Relaxed point defects in CdZnGe2O6 (C2/c)

Each is one defect in a periodic cell, named by the atoms that it adds and removes. Nearby atoms may have rearranged, and its site needn't be the most stable one. Unless it was free, the lattice is the bulk crystal's, which may come from another functional.

Ge in place of one Cd atom (Cd7Ge17O48Zn8, charge +1, atomic moments summing to 0.8 μB), loosely relaxed in r2SCAN:
80
Lattice="-8.6511 0 -5.3104 1.345 -9.1872 -5.1666 -1.345 -9.1872 5.1666" pbc="T T T"
O -4.344 -9.629 -8.226
O -7.051 -9.927 -7.273
O -6.947 -6.877 -7.32
Ge -5.36 -10.03 -6.784
Cd -8.303 -11.828 -6.599
Cd -3.317 -7.211 -6.547
Ge -6.307 -5.442 -6.481
O -4.751 -11.476 -6.049
O -4.636 -5.391 -5.966
O -4.999 -8.674 -5.636
O -7.331 -14.252 -4.991
O -7.324 -5.093 -5.031
O -2.288 -9.632 -4.862
O -7.691 -8.394 -4.657
O -7.767 -17.421 -4.583
O -2.705 -13.002 -4.57
O -7.535 -11.437 -4.559
O -7.537 -2.289 -4.576
O -2.554 -6.813 -4.498
Ge -6.015 -17.439 -4.174
Ge -6.007 -8.303 -4.178
Ge -1.027 -12.946 -4.079
Zn -3.976 -14.602 -3.951
Cd -3.996 -11.145 -3.975
Zn -4.003 -5.413 -3.974
Zn 1.007 -10.163 -3.888
Ge -6.957 -12.911 -3.836
Ge -1.966 -8.252 -3.75
Ge -6.949 -3.758 -3.847
O -5.43 -15.998 -3.428
O -5.412 -6.85 -3.442
O -5.27 -3.817 -3.354
O -5.273 -12.998 -3.341
O -0.439 -11.479 -3.344
O -0.214 -8.232 -3.339
O -5.631 -9.636 -3.009
O -0.654 -14.283 -2.896
O -0.647 -5.074 -2.939
O -8.001 -13.249 -2.404
O -8.003 -4.135 -2.433
O -2.939 -8.667 -2.307
O -8.376 -9.95 -2.058
O -3.343 -14.576 -1.961
O -8.243 -6.915 -1.968
O -3.371 -5.354 -1.996
O -3.241 -11.482 -1.912
O -3.229 -2.289 -1.876
Ge -6.684 -10.042 -1.598
Zn -9.631 -8.361 -1.488
Ge -1.688 -5.457 -1.518
Ge -1.671 -14.627 -1.446
Zn -4.66 -12.919 -1.379
Cd -4.662 -7.197 -1.379
Zn -4.66 -3.742 -1.379
Zn 0.31 -8.362 -1.268
Cd 0.328 -2.641 -1.32
Ge -2.638 -10.044 -1.157
Ge -7.633 -5.456 -1.24
Ge -2.617 -0.844 -1.138
O -6.083 -11.483 -0.847
O -1.079 -6.915 -0.787
O -5.95 -5.355 -0.764
O -0.947 -9.953 -0.696
O -1.034 -16.063 -0.606
O -0.928 -0.742 -0.649
O -1.323 -13.248 -0.356
O -6.382 -8.667 -0.447
O -1.318 -4.134 -0.328
O -3.691 -9.638 0.254
O -4.048 -12.996 0.583
O -3.913 -6.853 0.685
Ge -2.364 -12.914 1.077
Cd -5.326 -11.145 1.216
Ge -0.339 -16.021 1.276
Zn -0.342 -10.042 1.282
Cd -0.334 -6.543 1.277
Ge -3.317 -8.305 1.423
O -1.791 -11.443 1.808
O -1.633 -8.394 1.903
O -4.324 -8.675 2.881

Ge in place of one Zn atom (Cd8Ge17O48Zn7, charge +2), relaxed in r2SCAN:
80
Lattice="-8.6511 0 -5.3104 1.345 -9.1872 -5.1666 -1.345 -9.1872 5.1666" pbc="T T T"
O -4.316 -9.647 -8.177
O -7.081 -9.961 -7.208
O -6.879 -6.896 -7.117
Ge -5.376 -10.057 -6.776
Zn -8.289 -8.293 -6.641
Cd -3.34 -7.218 -6.535
Ge -6.293 -5.436 -6.377
O -4.806 -11.519 -6.034
O -4.608 -5.346 -5.91
O -5.048 -8.706 -5.61
O -7.384 -14.156 -4.994
O -7.355 -5.042 -4.973
O -2.357 -9.648 -4.89
O -7.725 -17.59 -4.645
O -2.741 -13.033 -4.582
O -7.803 -8.605 -4.583
O -7.711 -11.386 -4.512
O -2.602 -6.868 -4.45
O -7.544 -2.247 -4.514
Ge -6.037 -17.505 -4.183
Ge -6.058 -8.376 -4.169
Ge -1.059 -12.91 -4.109
Zn -4.004 -14.644 -3.953
Cd -3.973 -11.164 -3.983
Zn 0.985 -10.024 -3.876
Zn -4.019 -5.452 -3.946
Ge -7.018 -12.869 -3.784
Ge -6.962 -3.722 -3.794
Ge -1.984 -8.316 -3.719
O -5.427 -16.053 -3.452
O -5.333 -12.939 -3.351
O -0.474 -11.44 -3.383
O -5.541 -6.894 -3.443
O -0.296 -8.399 -3.253
O -5.278 -3.848 -3.326
O -5.657 -9.718 -3.033
O -0.667 -14.237 -2.936
O -0.641 -4.977 -2.916
O -8.043 -13.276 -2.37
O -8.019 -4.133 -2.393
O -2.974 -8.712 -2.251
O -8.397 -10.003 -2.218
O -3.411 -14.535 -1.994
O -8.313 -6.901 -1.962
O -3.385 -5.401 -1.993
O -3.211 -11.525 -1.9
O -3.214 -2.327 -1.877
Ge -6.699 -10.078 -1.615
Ge -1.724 -14.625 -1.527
Ge -1.699 -5.461 -1.523
Zn -4.684 -12.925 -1.375
Cd 0.351 -11.873 -1.369
Cd -4.685 -7.218 -1.371
Zn -4.682 -3.753 -1.372
Ge -7.665 -5.462 -1.212
Cd 0.283 -2.685 -1.216
Ge -2.668 -10.081 -1.125
Ge -2.643 -0.869 -1.128
O -1.136 -16.083 -0.785
O -6.157 -11.526 -0.845
O -1.051 -6.896 -0.768
O -5.98 -5.401 -0.744
O -0.941 -0.776 -0.692
O -0.971 -10.009 -0.518
O -6.39 -8.715 -0.482
O -1.325 -13.273 -0.371
O -1.348 -4.127 -0.347
O -3.708 -9.721 0.296
O -4.032 -12.935 0.608
O -3.834 -6.896 0.704
Ge -2.348 -12.87 1.047
Cd -5.395 -11.164 1.239
Cd -0.355 -15.72 1.287
Ge -0.358 -10.061 1.286
Cd -0.352 -6.497 1.288
Ge -3.312 -8.376 1.43
O -1.644 -11.393 1.779
O -1.566 -8.611 1.847
O -4.316 -8.703 2.875
Zn -1.071 -8.3 3.905

One Cd vacancy (Cd15Ge32O96Zn16, charge -2), loosely relaxed in r2SCAN:
159
Lattice="7.306 0 10.477 9.9961 9.1872 0.1438 -9.9961 9.1872 -0.1438" pbc="T T T"
O 1.318 4.147 0.304
O -3.679 8.719 0.285
O 6.295 8.725 0.407
O 1.317 13.296 0.354
O 0.956 0.684 0.647
O -4.038 5.367 0.606
O 5.95 5.362 0.745
O 0.948 9.957 0.675
O -3.881 11.514 0.702
O 1.095 6.898 0.805
O 6.065 11.501 0.846
O 1.088 16.09 0.785
Ge -7.405 10.069 1.009
Ge -2.335 5.406 1.068
Ge 2.638 10.056 1.133
Ge -2.359 14.641 1.065
Cd -5.329 7.222 1.225
Zn -0.336 8.312 1.291
Cd -0.336 11.811 1.292
Zn 4.653 3.744 1.363
Cd 4.655 7.221 1.358
Zn 9.659 8.41 1.434
Zn 4.672 12.931 1.364
Ge 1.663 5.406 1.517
Ge -3.308 10.057 1.45
Ge 1.687 14.641 1.518
Ge 6.731 10.067 1.574
O -1.766 6.899 1.778
O 3.26 2.314 1.88
O 8.236 6.903 1.94
O -1.619 9.957 1.909
O 3.212 11.513 1.88
O 3.367 5.366 1.978
O 3.375 14.549 1.982
O 8.365 9.867 2.08
O -6.97 8.726 2.175
O -1.989 13.296 2.229
O -1.99 4.147 2.28
O 3.006 8.717 2.298
O -4.339 9.67 2.875
O 0.644 14.238 2.936
O 0.667 5.048 2.974
O 5.634 9.67 2.987
O 5.281 3.813 3.33
O -4.569 6.871 3.291
O 0.276 8.408 3.257
O 5.261 13.003 3.341
O 5.421 6.876 3.422
O 10.297 8.376 3.42
O 0.429 11.448 3.352
O 0.642 2.094 3.576
Ge 1.962 8.321 3.716
Ge -3.032 12.915 3.655
Ge 1.983 17.487 3.727
Cd -1.009 6.514 3.846
Ge 6.962 12.92 3.789
Zn 3.983 5.443 3.942
Zn -1.007 10.027 3.875
Zn 9.035 10.132 3.93
Cd 4.007 11.141 3.936
Cd 3.943 1.967 3.965
Cd 8.983 6.585 4.008
Ge -3.968 8.323 4.033
Zn 3.997 14.625 3.951
Ge 1.03 3.672 4.095
Ge 1.018 12.901 4.099
Ge 6.024 8.338 4.151
O -2.431 11.46 4.391
O 2.565 6.881 4.469
O -2.275 8.395 4.48
O 7.536 11.462 4.544
O 2.568 16.018 4.462
O 2.721 3.859 4.583
O 7.698 8.421 4.64
O 2.703 12.986 4.564
O 2.335 9.662 4.882
O 7.335 5.07 4.958
O 7.323 14.254 4.973
O 12.402 9.564 5.104
O -0.028 4.12 5.518
O -4.99 8.707 5.455
O -0.023 13.289 5.517
O 4.975 8.717 5.583
O -0.387 9.963 5.832
O 4.616 5.383 5.91
O -0.254 6.914 5.923
O 4.6 14.552 5.924
O 4.76 2.311 6.021
O 9.583 9.931 5.991
O 4.744 11.503 6.014
O 9.748 6.904 6.078
Ge 1.295 10.048 6.308
Ge 6.297 5.459 6.393
Ge 11.274 10.049 6.424
Ge 6.288 14.635 6.388
Zn 3.317 3.747 6.531
Cd 3.319 7.22 6.53
Zn -1.681 8.335 6.464
Cd -1.703 11.801 6.476
Zn 3.317 12.929 6.53
Cd 3.318 16.441 6.529
Zn 8.315 8.335 6.595
Cd 8.339 11.8 6.582
Ge 0.339 5.461 6.668
Ge 5.358 0.863 6.781
Ge 10.344 5.451 6.817
Ge 5.341 10.05 6.753
O 1.891 11.502 7.045
O 6.889 6.913 7.137
O -2.947 9.931 7.069
O 2.035 14.552 7.137
O 6.882 16.089 7.124
O 2.02 5.383 7.151
O 7.023 9.963 7.228
O 11.872 11.497 7.183
O 6.663 4.12 7.545
O 1.658 8.716 7.478
O 6.657 13.287 7.545
O 11.624 8.706 7.606
O 9.307 5.07 8.231
O 14.223 9.565 8.242
O 4.3 9.664 8.177
O 9.295 14.259 8.245
O -1.067 8.423 8.42
O 3.913 3.86 8.479
O -0.902 11.464 8.516
O 3.929 12.986 8.497
O 4.068 6.881 8.593
O 8.907 8.396 8.579
O 4.064 16.018 8.598
O 9.064 11.461 8.67
Ge 0.607 8.339 8.909
Ge 5.603 3.671 8.966
Ge 10.599 8.322 9.027
Ge 5.615 12.899 8.963
Zn 2.651 5.444 9.119
Zn -2.398 10.134 9.129
Cd 2.625 11.141 9.124
Zn 2.636 14.625 9.109
Cd 7.641 6.515 9.214
Zn 7.641 10.027 9.186
Cd 12.685 11.155 9.24
Cd 7.644 15.772 9.195
Ge 4.67 8.323 9.344
Ge 9.667 3.736 9.414
Ge 9.664 12.916 9.405
O 5.992 2.093 9.483
Ge 14.644 8.301 9.475
O 1.211 6.878 9.639
O 6.204 11.446 9.71
O 1.371 13.004 9.719
O 11.2 6.87 9.77
O 6.356 8.408 9.804
O 6.331 17.562 9.782
O 11.348 13 9.874
O 5.967 5.048 10.088
O 0.997 9.671 10.072
O 5.989 14.237 10.123
O 10.973 9.67 10.184
